Relaxed structures from a DFT study of a Si vacancy near the interface of Si4O5N2 on Si(001)

They can include metastable forms and reference structures, such as a clean host or a free molecule. Learned potentials proposed many of the starting structures, and made any amorphous part.

A periodic cell (H6N22O54Si153), relaxed in r2SCAN:
235
Lattice="11.5491 0 0 0 11.5491 0 -0.5436 -0.5228 28.8671" pbc="T T T"
O 0.53 11.395 0.166
O 3.382 11.322 0.339
O 10.522 8.034 0.389
Si 10.431 11.437 0.378
O 5.04 6.031 0.467
Si 4.436 7.533 0.567
Si 5.019 11.262 0.646
Si 5.142 3.304 0.716
Si 2.078 3.61 0.67
Si 2.185 7.59 1.013
Si 1.912 11.363 1.088
O 9.613 3.273 1.441
Si 9.965 9.28 1.458
Si 9.483 4.92 1.779
O 5.331 8.011 1.834
Si 5.463 5.247 1.903
Si 9.668 1.699 1.984
Si 1.837 5.528 2.05
Si 5.551 1.497 2.066
Si 1.86 1.819 2.219
Si 5.642 9.588 2.221
Si 1.944 9.442 2.378
Si 7.539 5.436 3.101
Si 7.854 9.388 3.05
Si 11.359 5.458 3.245
Si 7.625 1.581 3.255
Si 11.421 9.324 3.377
Si 11.454 1.697 3.503
Si 3.724 5.559 3.468
Si 3.758 1.717 3.57
Si 3.827 9.561 3.72
Si 7.636 7.434 4.481
Si 7.559 3.574 4.618
Si 7.681 11.222 4.629
Si 11.384 7.376 4.687
Si 11.401 3.648 4.79
Si 3.775 7.49 4.831
Si 11.407 11.267 4.758
Si 3.752 3.667 4.861
Si 3.716 11.437 5.009
Si 9.458 7.435 6.036
Si 5.769 7.457 6.049
Si 5.717 3.618 6.132
Si 9.446 3.631 6.097
Si 1.775 7.448 6.095
Si 5.766 11.309 6.115
Si 9.498 11.326 6.117
Si 1.783 3.645 6.167
Si 1.732 11.329 6.203
Si 9.483 9.377 7.445
Si 1.755 1.714 7.529
Si 5.716 1.68 7.487
Si 9.485 1.705 7.488
Si 1.795 5.57 7.528
Si 5.721 5.564 7.48
Si 9.467 5.557 7.48
Si 1.762 9.376 7.481
Si 5.698 9.376 7.459
Si 3.74 1.678 8.821
Si -0.149 9.412 8.847
Si 3.719 9.398 8.799
Si -0.15 1.712 8.891
Si 7.586 1.699 8.893
Si -0.15 5.572 8.877
Si 3.76 5.576 8.853
Si 7.587 5.573 8.904
Si 7.586 9.416 8.863
Si -0.138 3.631 10.243
Si 3.736 3.607 10.191
Si 7.567 3.625 10.237
Si -0.134 7.526 10.236
Si 3.712 7.527 10.217
Si 3.71 11.31 10.209
Si 7.573 7.522 10.251
Si -0.137 11.325 10.259
Si 7.567 11.328 10.274
Si 5.603 -0.211 11.623
Si 9.497 -0.204 11.649
Si 1.816 3.603 11.585
Si 5.634 3.632 11.591
Si 9.48 3.598 11.589
Si 1.79 7.508 11.621
Si 5.623 7.604 11.589
Si 9.504 7.559 11.604
Si 1.809 11.323 11.635
Si 5.567 5.641 12.832
Si 9.518 5.57 12.826
Si 1.79 5.535 12.933
Si 1.784 1.705 13.025
Si 5.593 1.711 12.994
Si 9.476 1.714 13.034
Si 1.835 9.417 13.054
Si 5.646 9.478 13.09
Si 9.484 9.452 13.058
Si 7.548 5.731 14.03
Si -0.177 5.415 14.245
Si 3.718 5.633 14.301
Si -0.15 1.679 14.425
Si 7.509 1.691 14.372
Si 3.701 1.773 14.429
Si -0.12 9.389 14.396
Si 3.74 9.426 14.516
Si 7.587 9.585 14.505
Si 7.362 3.828 15.292
Si -0.1 7.337 15.549
Si 7.559 7.505 15.586
Si -0.16 -0.26 15.812
Si 3.752 -0.138 15.827
Si -0.24 3.589 15.832
Si 3.63 3.774 15.753
Si 3.752 7.442 15.871
Si 7.633 -0.048 16.061
Si 9.09 3.841 16.773
Si 5.646 4.42 16.8
Si 9.505 7.054 16.806
Si 5.803 6.777 16.955
Si 1.706 6.868 16.966
Si 1.764 0.144 17.052
H 1.76 1.645 17.063
Si 1.717 4.356 17.079
Si 5.588 -0.075 17.341
Si 9.695 -0.047 17.482
N 9.306 5.402 17.47
O 8.315 2.734 17.789
O 1.4 7.808 18.294
O 5.356 10.095 18.268
N 5.659 1.324 18.449
O 6.058 3.933 18.352
N 9.753 7.629 18.447
O 10.254 1.125 18.529
O 6.296 6.971 18.519
O 9.479 10.235 18.48
Si 6.914 2.577 18.62
O 1.954 3.722 18.584
Si 9.678 6.009 19.009
Si 1.839 -0.058 19.404
Si 9.373 8.944 19.449
O 11.089 5.456 19.577
Si 4.426 9.937 19.62
N 3.558 -0.104 19.658
O 3.405 8.669 19.655
Si 4.542 1.323 19.81
Si 1.794 8.366 19.759
Si 7.114 7.086 19.918
Si 10.853 1.342 20.044
N 1.034 1.492 19.982
O 7.424 2.308 20.124
Si 1.906 3.049 20.063
N 7.784 8.683 20.053
N 1.172 9.993 20.119
N 8.461 5.959 20.191
N 3.477 2.533 20.578
O 1.317 7.111 20.768
O 10.349 9.039 20.799
O 7.562 -0.298 20.87
O 10.558 0.009 20.896
O 10.142 2.526 20.914
Si 0.411 5.704 20.93
O 5.415 9.715 20.884
O 1.304 4.295 21.029
H 6.113 6.868 20.965
Si 7.024 9.749 21.14
Si -0.143 10.225 21.217
Si 7.058 1.197 21.27
N 5.375 1.189 21.366
Si 8.974 5.681 21.802
H 2.921 0.527 22.108
Si 3.877 1.637 22.082
N 10.706 5.87 22.166
Si 9.251 2.716 22.285
O 8.579 4.183 22.263
O 8.015 1.673 22.488
O 8.078 6.715 22.672
O 7.362 9.288 22.676
O 0.437 10.481 22.727
O 5.625 7.541 23.431
Si 7.232 7.856 23.434
O 3.914 2.111 23.639
O 10.184 2.579 23.592
Si 10.85 6.219 23.864
H 1.104 4.747 24.07
O 10.714 7.824 24.116
Si 0.906 11.013 24.214
O 2.433 0.015 24.371
H 7.132 4.412 24.448
O 3.13 8.208 24.383
N 0.722 5.557 24.54
O 0.016 0.712 24.731
O 9.568 5.637 24.712
Si 4.622 7.625 24.7
Si 3.488 1.136 24.91
Si 10.449 1.846 25.008
N 7.803 7.794 25.078
N 7.028 5.029 25.242
N 0.761 9.602 25.182
O 4.446 6.102 25.278
Si 10.769 8.89 25.337
O 9.698 10.091 25.278
O 4.803 0.364 25.46
O 9.13 1.094 25.591
Si 8.274 6.151 25.55
Si 2.102 8.649 25.585
N 5.314 8.699 25.855
O 2.855 2.106 26.043
O 10.926 2.996 26.052
Si 5.569 5.256 26.113
N 7.224 10.627 26.052
Si 8.846 -0.395 26.18
Si 1.163 5.749 26.196
Si 6.995 8.894 26.161
O 1.666 7.279 26.344
Si 5.875 0.005 26.646
O 2.261 4.624 26.602
O 2.898 9.556 26.646
N 4.919 3.774 26.701
O 10.541 8.126 26.755
Si 3.244 3.386 26.994
O 6.434 1.411 27.222
Si 4.375 9.219 27.176
N -0.192 5.563 27.287
N 8.697 6.11 27.327
O 6.102 6.243 27.271
Si 10.841 3.867 27.442
O 9.313 -0.42 27.738
Si 10.258 6.881 27.739
O 7.392 8.452 27.677
Si 6.007 2.892 27.758
O 7.408 3.683 27.923
N 5.097 10.612 27.879
O 4.25 8.011 28.23
Si 8.756 4.51 28.259
Si 7.186 6.918 28.356
O 0.295 3.071 28.455
H 0.931 7.376 28.627
N 3.053 2.95 28.672

A periodic cell (H6N22O54Si153), relaxed in r2SCAN:
235
Lattice="11.5491 0 0 0 11.5491 0 -0.5436 -0.5228 28.8671" pbc="T T T"
O 10.718 7.135 0.256
O 0.411 11.175 0.311
O 3.313 11.281 0.334
Si 10.311 11.114 0.534
O 9.441 2.59 0.561
O 5.099 6.058 0.565
Si 4.535 7.572 0.637
Si 4.961 11.266 0.617
Si 5.291 3.367 0.732
Si 2.178 3.568 0.651
O 9.236 5.142 0.812
Si 2.245 7.64 1.008
Si 9.223 6.83 1.056
Si 1.855 11.302 1.123
Si 9.583 1.529 1.806
O 5.495 8.083 1.85
Si 9.54 9.206 1.946
Si 5.535 1.523 2.048
Si 5.565 5.304 1.989
Si 1.882 5.56 1.999
Si 1.858 1.812 2.194
Si 5.562 9.678 2.288
Si 1.842 9.422 2.44
Si 7.617 1.735 3.227
Si 7.61 5.816 3.189
Si 11.378 1.832 3.369
Si 7.657 9.652 3.371
Si 3.745 5.609 3.523
Si 11.325 9.43 3.496
Si 3.744 1.75 3.56
Si 0.128 5.617 3.55
Si 3.733 9.594 3.757
Si 7.617 3.793 4.54
Si 7.515 7.641 4.693
Si 7.601 -0.045 4.784
Si 11.396 3.695 4.812
Si 11.37 11.439 4.761
Si 3.752 3.703 4.87
Si 3.744 7.548 4.893
Si 11.386 7.539 4.858
Si 3.681 -0.051 5.027
Si 5.751 3.736 6.103
Si 9.435 3.741 6.113
Si 9.413 7.555 6.143
Si 1.694 -0.096 6.218
Si 5.693 -0.096 6.202
Si 9.487 -0.083 6.17
Si 1.799 3.706 6.203
Si 1.791 7.552 6.212
Si 5.683 7.579 6.199
Si 5.685 1.828 7.524
Si 9.474 1.828 7.532
Si 5.68 5.635 7.526
Si 9.442 5.645 7.528
Si 1.743 9.512 7.533
Si 5.645 9.515 7.547
Si 9.466 9.509 7.502
Si 1.746 1.801 7.582
Si 1.772 5.634 7.571
Si -0.165 1.809 8.93
Si 3.727 1.792 8.869
Si 7.564 1.79 8.919
Si 3.732 5.641 8.902
Si 7.556 5.643 8.938
Si 11.376 5.647 8.915
Si -0.168 9.513 8.892
Si 3.681 9.522 8.869
Si 7.562 9.515 8.906
Si 3.707 3.691 10.248
Si 3.683 7.612 10.24
Si -0.154 -0.13 10.295
Si 3.69 -0.128 10.26
Si 7.547 -0.13 10.305
Si -0.156 3.713 10.284
Si 7.542 3.699 10.27
Si -0.152 7.608 10.258
Si 7.551 7.6 10.268
Si 1.79 3.674 11.626
Si 5.616 3.698 11.624
Si 9.457 3.661 11.613
Si 1.768 7.576 11.643
Si 9.483 7.623 11.618
Si 5.603 7.673 11.602
Si 1.788 -0.142 11.668
Si 5.588 -0.136 11.652
Si 9.477 -0.131 11.672
Si 9.498 5.632 12.837
Si 5.551 5.709 12.845
Si 5.578 1.774 13.018
Si 1.77 5.603 12.955
Si 1.761 1.773 13.055
Si 9.458 1.777 13.054
Si 1.819 9.485 13.066
Si 5.63 9.541 13.101
Si 9.465 9.513 13.065
Si 7.532 5.785 14.039
Si -0.199 5.454 14.248
Si 3.705 5.685 14.308
Si -0.17 1.722 14.44
Si 7.495 1.735 14.384
Si 3.685 1.824 14.439
Si -0.138 9.437 14.397
Si 3.724 9.473 14.52
Si 7.571 9.635 14.51
Si 7.339 3.869 15.286
Si -0.116 7.377 15.531
Si 7.542 7.557 15.59
Si -0.182 -0.22 15.817
Si 3.737 -0.092 15.819
Si -0.256 3.625 15.835
Si 3.618 3.819 15.751
Si 3.74 7.486 15.873
Si 7.626 -0.008 16.064
Si 9.072 3.861 16.755
Si 5.632 4.453 16.801
Si 9.495 7.084 16.784
Si 5.788 6.807 16.946
Si 1.691 6.886 16.936
Si 1.749 0.175 17.037
H 1.74 1.674 17.06
Si 1.707 4.376 17.075
Si 5.579 -0.041 17.317
N 9.293 5.428 17.422
Si 9.681 -0.034 17.497
O 8.305 2.761 17.785
O 1.37 7.836 18.245
O 5.359 10.109 18.214
O 6.046 3.956 18.348
N 5.647 1.345 18.436
N 9.771 7.63 18.425
O 6.288 6.978 18.505
O 9.478 10.228 18.469
O 10.226 1.112 18.573
Si 6.902 2.599 18.614
O 1.971 3.71 18.562
Si 9.694 6.004 18.962
Si 1.835 -0.062 19.376
Si 9.383 8.931 19.431
O 11.119 5.438 19.487
N 3.554 -0.11 19.617
O 3.412 8.659 19.575
Si 4.423 9.934 19.559
Si 1.803 8.364 19.706
Si 4.532 1.317 19.797
Si 7.129 7.061 19.892
N 1.035 1.479 19.969
Si 1.909 3.033 20.042
N 7.794 8.663 20.021
Si 10.859 1.308 20.076
O 7.401 2.314 20.119
N 8.474 5.92 20.137
N 1.182 9.98 20.073
N 3.47 2.514 20.579
O 1.344 7.094 20.7
O 7.556 -0.304 20.814
Si 0.429 5.695 20.848
O 10.366 9.008 20.773
O 5.408 9.703 20.82
O 10.609 -0.025 20.949
H 6.126 6.835 20.933
O 10.144 2.478 20.953
O 1.309 4.285 20.991
Si 7.013 9.742 21.08
Si 7.037 1.18 21.244
Si -0.105 10.168 21.206
N 5.357 1.15 21.35
Si 8.992 5.64 21.749
H 2.892 0.489 22.085
Si 3.861 1.589 22.077
N 10.728 5.862 22.061
O 8.607 4.146 22.238
Si 9.232 2.66 22.308
O 7.969 1.645 22.479
O 8.065 6.69 22.569
O 7.313 9.27 22.614
O 0.53 10.304 22.7
Si 7.199 7.818 23.33
O 5.602 7.458 23.357
O 3.91 2.022 23.647
O 10.115 2.434 23.636
H 1.151 4.601 23.825
Si 10.92 6.112 23.764
O 10.781 7.681 24.175
Si 0.973 10.841 24.194
H 7.046 4.383 24.274
O 2.483 -0.107 24.388
N 0.797 5.383 24.359
O 3.159 8.082 24.354
O 9.584 5.495 24.471
O 0.013 0.514 24.617
Si 4.654 7.523 24.67
Si 3.551 1.01 24.914
N 7.792 7.735 24.938
Si 10.47 1.633 24.995
N 7.051 4.948 25.111
N 0.826 9.456 25.187
O 4.526 6.018 25.306
Si 8.326 6.07 25.322
O 4.9 0.262 25.409
Si 10.861 8.715 25.429
O 9.75 9.881 25.444
Si 2.137 8.455 25.58
O 9.213 0.89 25.709
N 5.334 8.618 25.812
O 11.044 2.723 26.032
Si 1.246 5.49 26.024
N 7.252 10.528 26.049
O 2.991 1.93 26.123
Si 5.659 5.131 26.082
Si 7.017 8.809 26.062
O 1.712 7.033 26.239
Si 8.884 10.963 26.301
O 2.407 4.441 26.445
Si 5.922 -0.072 26.646
N 5.082 3.647 26.711
O 2.907 9.334 26.686
O 10.779 7.916 26.841
Si 3.397 3.267 26.985
N -0.131 5.229 27.047
N 8.77 6.112 26.963
Si 4.422 9.118 27.164
O 6.502 1.302 27.272
O 6.192 6.006 27.349
Si 10.87 3.603 27.396
Si 10.345 6.489 27.507
O 7.386 8.34 27.588
Si 6.29 2.856 27.798
N 5.071 10.556 27.862
O 9.218 10.854 27.886
Si 7.499 6.747 27.97
O 4.398 7.919 28.228
O 0.413 2.951 28.436
Si 8.689 3.437 28.542
H 1.074 7.344 28.563
N 3.188 2.98 28.696

A periodic cell (H6N22O54Si153), relaxed in r2SCAN:
235
Lattice="11.5491 0 0 0 11.5491 0 -0.5436 -0.5228 28.8671" pbc="T T T"
O 0.444 11.302 0.258
O 3.321 11.335 0.324
O 10.746 7.095 0.357
O 5.04 6.03 0.54
Si 10.363 11.334 0.485
Si 4.499 7.547 0.639
Si 4.96 11.262 0.626
Si 5.232 3.329 0.747
Si 2.172 3.599 0.66
O 9.626 2.92 0.902
Si 2.22 7.628 1.001
Si 1.872 11.361 1.118
Si 9.44 6.239 1.224
O 5.483 8.059 1.836
Si 9.645 1.653 1.934
Si 9.584 9.565 1.945
Si 5.496 5.278 1.972
Si 1.824 5.57 2.011
Si 5.533 1.5 2.071
Si 1.866 1.844 2.217
Si 5.535 9.655 2.264
Si 1.838 9.448 2.389
Si 7.609 5.734 3.001
Si 11.286 5.719 3.132
Si 7.609 1.733 3.243
Si 7.633 9.638 3.333
Si 11.428 1.856 3.46
Si 3.69 5.592 3.473
Si 11.352 9.46 3.496
Si 3.747 1.754 3.581
Si 3.713 9.584 3.739
Si 7.597 3.802 4.513
Si 7.549 7.566 4.573
Si 11.331 3.858 4.682
Si 11.367 7.492 4.743
Si 7.607 -0.056 4.773
Si 11.377 11.461 4.796
Si 3.722 3.721 4.861
Si 3.727 7.526 4.852
Si 3.676 -0.064 5.017
Si 5.729 3.75 6.071
Si 1.72 3.76 6.113
Si 9.426 3.756 6.06
Si 1.748 7.544 6.138
Si 9.421 7.548 6.065
Si 5.701 7.562 6.104
Si 1.707 -0.102 6.23
Si 5.689 -0.109 6.185
Si 9.48 -0.093 6.17
Si 5.68 1.839 7.489
Si 9.462 1.849 7.497
Si 1.709 1.851 7.519
Si 5.683 5.649 7.488
Si 1.759 5.65 7.532
Si 9.435 5.655 7.483
Si 1.729 9.484 7.498
Si 5.654 9.484 7.495
Si 9.457 9.483 7.468
Si 3.702 1.81 8.814
Si 3.681 9.506 8.82
Si 7.555 1.799 8.89
Si 11.371 1.815 8.899
Si 3.724 5.653 8.857
Si 7.555 5.653 8.904
Si 11.366 5.653 8.88
Si 7.558 9.506 8.877
Si 11.373 9.503 8.864
Si 3.68 -0.125 10.202
Si 3.7 3.703 10.211
Si 7.537 3.711 10.243
Si -0.16 7.606 10.237
Si 3.679 7.612 10.214
Si 7.546 7.6 10.249
Si -0.164 -0.131 10.261
Si 7.54 -0.128 10.271
Si -0.166 3.721 10.256
Si 1.785 -0.141 11.632
Si 5.575 -0.129 11.615
Si 9.47 -0.128 11.646
Si 1.785 3.68 11.598
Si 5.608 3.706 11.596
Si 9.451 3.667 11.593
Si 1.764 7.578 11.62
Si 9.478 7.626 11.602
Si 5.596 7.675 11.581
Si 9.493 5.636 12.825
Si 5.545 5.713 12.829
Si 1.767 5.608 12.938
Si 1.759 1.775 13.029
Si 5.571 1.78 12.992
Si 9.453 1.781 13.034
Si 1.815 9.489 13.043
Si 9.46 9.519 13.048
Si 5.622 9.549 13.075
Si 7.525 5.79 14.028
Si -0.201 5.463 14.238
Si 3.701 5.69 14.297
Si -0.172 1.728 14.423
Si 7.488 1.742 14.366
Si 3.682 1.828 14.423
Si -0.141 9.443 14.381
Si 3.721 9.479 14.504
Si 7.564 9.64 14.493
Si 7.34 3.877 15.28
Si -0.119 7.386 15.529
Si 7.539 7.562 15.581
Si 3.618 3.825 15.742
Si -0.182 -0.216 15.805
Si 3.735 -0.088 15.811
Si -0.254 3.633 15.824
Si 3.74 7.493 15.864
Si 7.62 -0.001 16.049
Si 9.074 3.873 16.752
Si 5.633 4.46 16.798
Si 9.491 7.094 16.785
Si 5.79 6.816 16.949
Si 1.69 6.901 16.937
Si 1.748 0.178 17.034
H 1.738 1.677 17.056
Si 1.708 4.386 17.071
Si 5.577 -0.036 17.317
N 9.293 5.438 17.43
Si 9.678 -0.027 17.485
O 8.307 2.767 17.776
O 5.363 10.121 18.227
O 6.051 3.961 18.344
O 1.377 7.848 18.252
N 5.646 1.354 18.43
N 9.755 7.647 18.426
O 6.294 6.99 18.51
O 9.458 10.245 18.468
O 10.235 1.124 18.552
Si 6.906 2.602 18.608
O 1.972 3.725 18.562
Si 9.688 6.022 18.972
Si 1.838 -0.049 19.379
Si 9.37 8.95 19.435
O 11.114 5.466 19.506
N 3.557 -0.096 19.622
O 3.414 8.676 19.588
Si 4.43 9.948 19.575
Si 1.805 8.38 19.715
Si 4.535 1.332 19.796
Si 7.125 7.076 19.905
N 1.037 1.495 19.963
Si 1.912 3.05 20.043
N 7.788 8.676 20.044
Si 10.861 1.328 20.058
O 7.413 2.307 20.108
N 1.183 9.997 20.088
N 8.475 5.943 20.154
N 3.473 2.529 20.582
O 1.345 7.113 20.711
O 10.359 9.03 20.772
O 5.409 9.716 20.842
O 7.561 -0.304 20.854
O 10.602 -0.001 20.932
O 10.145 2.504 20.926
Si 0.43 5.715 20.865
H 6.124 6.845 20.947
O 1.309 4.301 20.993
Si 7.013 9.744 21.119
Si -0.116 10.193 21.208
N 5.365 1.168 21.346
Si 7.046 1.19 21.25
Si 9 5.666 21.766
H 2.896 0.502 22.081
Si 3.869 1.598 22.078
N 10.734 5.887 22.088
O 8.618 4.167 22.24
Si 9.247 2.683 22.293
O 7.983 1.671 22.476
O 8.094 6.714 22.607
O 7.317 9.271 22.656
O 0.484 10.342 22.718
O 5.642 7.442 23.419
Si 7.232 7.825 23.396
O 10.159 2.454 23.602
O 3.931 2.009 23.655
H 1.152 4.608 23.844
Si 10.917 6.117 23.797
Si 0.95 10.866 24.211
O 10.778 7.674 24.255
O 2.469 -0.102 24.37
H 7.069 4.38 24.354
N 0.807 5.4 24.37
O 3.207 8.097 24.374
O 9.594 5.48 24.512
O 0.015 0.547 24.682
Si 4.689 7.517 24.724
Si 3.551 0.992 24.912
Si 10.441 1.666 24.986
N 7.83 7.725 25.012
N 7.067 4.961 25.18
N 0.833 9.468 25.194
O 4.882 0.206 25.408
O 4.548 6.028 25.386
Si 8.358 6.058 25.395
Si 10.879 8.722 25.494
O 9.773 9.893 25.511
O 9.145 0.899 25.595
Si 2.161 8.483 25.574
N 5.373 8.593 25.879
Si 1.27 5.523 26.027
O 2.986 1.91 26.119
O 10.923 2.768 26.061
N 7.26 10.482 26.115
Si 5.682 5.138 26.16
O 1.738 7.062 26.236
Si 7.054 8.754 26.178
Si 8.871 11.005 26.279
O 2.4 4.438 26.425
Si 5.901 -0.125 26.649
N 5.038 3.643 26.708
O 2.926 9.37 26.677
O 10.807 7.954 26.93
Si 3.36 3.257 26.979
N 8.836 6.104 27.038
N -0.073 5.271 27.083
Si 4.419 9.101 27.191
O 6.441 1.268 27.259
Si 10.926 3.655 27.431
O 6.244 5.993 27.434
Si 10.399 6.514 27.596
O 7.439 8.268 27.709
Si 6.112 2.775 27.788
O 9.227 -0.48 27.87
O 7.554 3.487 27.942
N 5.078 10.527 27.888
Si 7.58 6.655 28.104
O 4.349 7.893 28.229
O 0.474 2.909 28.385
H 1.082 7.373 28.548
N 3.159 2.957 28.69
Si 8.944 3.693 28.783

A periodic cell (H6N22O54Si153), relaxed in r2SCAN:
235
Lattice="11.5491 0 0 0 11.5491 0 -0.5436 -0.5228 28.8671" pbc="T T T"
O 10.932 7.131 0.114
O 0.408 11.31 0.335
O 3.312 11.312 0.37
O 5.039 6.012 0.563
Si 4.514 7.545 0.647
Si 10.314 11.372 0.594
Si 4.953 11.252 0.696
Si 2.06 3.622 0.787
Si 5.049 3.271 0.865
Si 2.23 7.596 1.043
Si 8.719 4.696 1.141
Si 9.559 6.93 1.067
Si 1.85 11.333 1.17
O 9.6 3.316 1.367
O 5.519 8.037 1.828
Si 9.616 1.778 2.026
Si 5.309 5.229 2.042
Si 9.6 9.326 1.973
Si 1.678 5.584 2.117
Si 5.475 1.456 2.169
Si 1.799 1.81 2.282
Si 5.561 9.618 2.31
Si 1.822 9.416 2.434
Si 7.407 5.374 3.134
Si 7.57 1.631 3.319
Si 11.139 5.69 3.278
Si 7.663 9.523 3.372
Si 3.555 5.578 3.534
Si 11.387 1.823 3.568
Si 11.344 9.411 3.569
Si 3.681 1.722 3.656
Si 3.712 9.543 3.764
Si 7.565 7.419 4.554
Si 7.481 3.599 4.695
Si 11.328 3.829 4.783
Si 11.398 7.443 4.834
Si 7.586 11.359 4.816
Si 3.666 3.691 4.927
Si 3.706 7.498 4.906
Si 11.371 11.391 4.851
Si 3.643 11.428 5.065
Si 9.402 3.682 6.131
Si 5.709 7.462 6.11
Si 9.416 7.469 6.096
Si 1.686 3.703 6.207
Si 5.636 3.651 6.194
Si 1.75 7.515 6.221
Si 5.665 11.37 6.222
Si 9.463 11.394 6.214
Si 1.681 11.395 6.29
Si 9.44 1.774 7.55
Si 5.653 5.587 7.546
Si 9.41 5.594 7.531
Si 5.643 9.4 7.51
Si 9.428 9.414 7.495
Si 5.629 1.735 7.569
Si 1.703 1.786 7.586
Si 1.749 5.607 7.595
Si 1.723 9.442 7.567
Si 3.671 1.735 8.891
Si 7.53 1.739 8.932
Si 11.351 1.755 8.943
Si 3.705 5.604 8.919
Si 7.533 5.602 8.948
Si 11.345 5.604 8.923
Si 3.678 9.445 8.863
Si 11.346 9.445 8.897
Si 7.536 9.451 8.904
Si 7.519 -0.186 10.304
Si 3.689 3.646 10.254
Si -0.182 3.667 10.288
Si 7.518 3.655 10.274
Si -0.182 7.556 10.274
Si 3.664 7.563 10.262
Si 7.526 7.553 10.283
Si -0.187 11.359 10.295
Si 3.666 11.354 10.255
Si 5.561 -0.178 11.65
Si 1.768 3.631 11.624
Si 9.432 3.62 11.615
Si 5.597 3.659 11.628
Si 5.582 7.634 11.617
Si 9.456 7.584 11.632
Si 1.762 -0.2 11.662
Si 9.448 -0.177 11.674
Si 1.742 7.535 11.653
Si 9.473 5.59 12.842
Si 5.534 5.668 12.849
Si 1.742 1.727 13.046
Si 5.561 1.734 13.014
Si 1.75 5.56 12.956
Si 9.435 1.737 13.052
Si 1.795 9.444 13.074
Si 5.609 9.508 13.106
Si 9.441 9.477 13.075
Si 7.51 5.751 14.046
Si -0.221 5.418 14.246
Si 3.687 5.648 14.304
Si -0.19 1.69 14.434
Si 7.474 1.703 14.383
Si 3.669 1.792 14.429
Si -0.16 9.407 14.402
Si 3.705 9.445 14.522
Si 7.547 9.611 14.516
Si 7.318 3.836 15.29
Si -0.135 7.345 15.526
Si 7.516 7.533 15.587
Si 3.605 3.785 15.746
Si -0.194 -0.246 15.818
Si 3.733 -0.115 15.817
Si -0.273 3.594 15.834
Si 3.724 7.455 15.861
Si 7.614 -0.028 16.067
Si 9.054 3.838 16.752
Si 5.613 4.431 16.801
Si 9.472 7.066 16.77
Si 5.764 6.787 16.944
Si 1.679 6.852 16.915
Si 1.744 0.176 17.019
H 1.729 1.675 17.034
Si 1.695 4.349 17.061
Si 5.573 -0.049 17.322
N 9.256 5.412 17.415
Si 9.672 -0.045 17.492
O 8.296 2.746 17.8
O 1.373 7.807 18.229
O 5.35 10.106 18.227
O 6.03 3.948 18.355
N 9.744 7.617 18.416
N 5.643 1.335 18.452
O 6.248 6.981 18.511
O 9.469 10.222 18.471
O 10.219 1.095 18.579
Si 6.89 2.596 18.621
O 1.97 3.701 18.558
Si 9.655 5.993 18.948
Si 1.833 -0.058 19.349
Si 9.372 8.921 19.421
O 11.083 5.42 19.466
N 3.545 -0.11 19.636
O 3.408 8.655 19.585
Si 4.415 9.935 19.567
Si 1.798 8.359 19.676
Si 4.526 1.315 19.808
Si 7.099 7.073 19.886
N 1.031 1.478 19.965
Si 1.902 3.034 20.037
N 7.782 8.668 20.023
N 1.167 9.975 20.016
Si 10.857 1.301 20.075
O 7.384 2.335 20.135
N 8.437 5.925 20.131
N 3.466 2.523 20.589
O 1.334 7.092 20.684
O 7.551 -0.289 20.816
Si 0.407 5.696 20.807
O 10.363 9.003 20.76
O 5.402 9.709 20.831
O 10.139 2.478 20.944
H 6.112 6.856 20.946
O 10.623 -0.025 20.97
O 1.292 4.296 20.972
Si 7.008 9.756 21.074
Si -0.095 10.156 21.167
Si 7.033 1.194 21.254
N 5.351 1.155 21.367
Si 8.972 5.663 21.732
N 10.707 5.924 22.017
H 2.873 0.529 22.11
Si 3.861 1.611 22.088
O 8.619 4.172 22.247
Si 9.235 2.682 22.296
O 7.978 1.661 22.484
O 8.067 6.701 22.596
O 7.318 9.297 22.614
O 0.619 10.261 22.637
Si 7.226 7.858 23.349
O 5.634 7.473 23.412
O 10.134 2.49 23.623
H 1.645 5.898 23.605
O 3.943 2.032 23.669
Si 10.886 6.308 23.682
O 10.652 7.899 23.982
Si 1.043 10.833 24.113
H 6.977 4.459 24.305
N 0.882 5.745 24.257
O 2.537 -0.105 24.392
O 3.225 8.149 24.374
O 0.035 0.487 24.466
O 9.658 5.613 24.496
Si 4.71 7.573 24.733
Si 3.597 1.017 24.93
Si 10.568 1.641 24.915
N 7.827 7.803 24.954
N 0.87 9.465 25.139
N 7.04 5.003 25.155
Si 8.336 6.122 25.326
Si 10.863 8.793 25.331
O 4.512 6.062 25.376
O 4.942 0.318 25.488
O 9.793 9.972 25.526
Si 2.227 8.574 25.604
O 9.331 0.985 25.724
O -0.195 2.681 25.888
Si 1.302 5.747 25.904
N 5.391 8.666 25.874
O 2.998 1.929 26.141
Si 7.078 8.883 26.107
N 7.294 10.628 26.115
Si 5.67 5.204 26.176
Si 8.928 -0.467 26.349
O 1.99 7.113 26.344
O 2.042 4.241 26.487
O 10.877 7.854 26.645
Si 5.958 0.015 26.748
O 2.981 9.5 26.668
N 4.988 3.752 26.833
N -0.06 5.308 26.824
Si 0.344 3.686 26.981
N 8.796 6.135 26.951
Si 3.357 3.222 27.07
Si 4.465 9.176 27.221
O 6.474 1.44 27.37
O 6.228 6.119 27.389
Si 10.379 6.483 27.375
O 7.492 8.392 27.608
O 9.224 -0.489 27.936
N 5.12 10.601 27.942
Si 6.028 2.888 28.039
Si 7.587 6.788 28.029
O 4.324 7.947 28.24
O 0.386 3.025 28.417
O 7.299 3.729 28.619
H 1.127 7.351 28.576
N 3.018 2.946 28.737
